Relaxed structures: CuSn with Zn on 2 of 10 Sn sites

The cell and atoms relaxed within their starting symmetry. The learned potential PET-MAD chose the sites of any additives.

The crystal (Cu10Sn8Zn2), relaxed in r2SCAN:
{"group": "P-1", "cell": {"a": 6.466, "b": 6.976, "c": 8.611, "alpha": 66.45, "beta": 89.69, "gamma": 89.73}, "sites": [["Cu", "1b", 0, 0, 0.5], ["Cu", "1h", 0.5, 0.5, 0.5], ["Cu", "2i", 0.0952, 0.3129, 0.904], ["Cu", "2i", 0.2021, 0.585, 0.2948], ["Cu", "2i", 0.2969, 0.9029, 0.7018], ["Cu", "2i", 0.3891, 0.1965, 0.1045], ["Sn", "2i", 0.142, 0.2874, 0.6004], ["Sn", "2i", 0.2427, 0.9134, 0.9999], ["Sn", "2i", 0.3436, 0.8834, 0.4006], ["Sn", "2i", 0.4427, 0.5187, 0.804], ["Zn", "2i", 0.0431, 0.311, 0.2001]]}
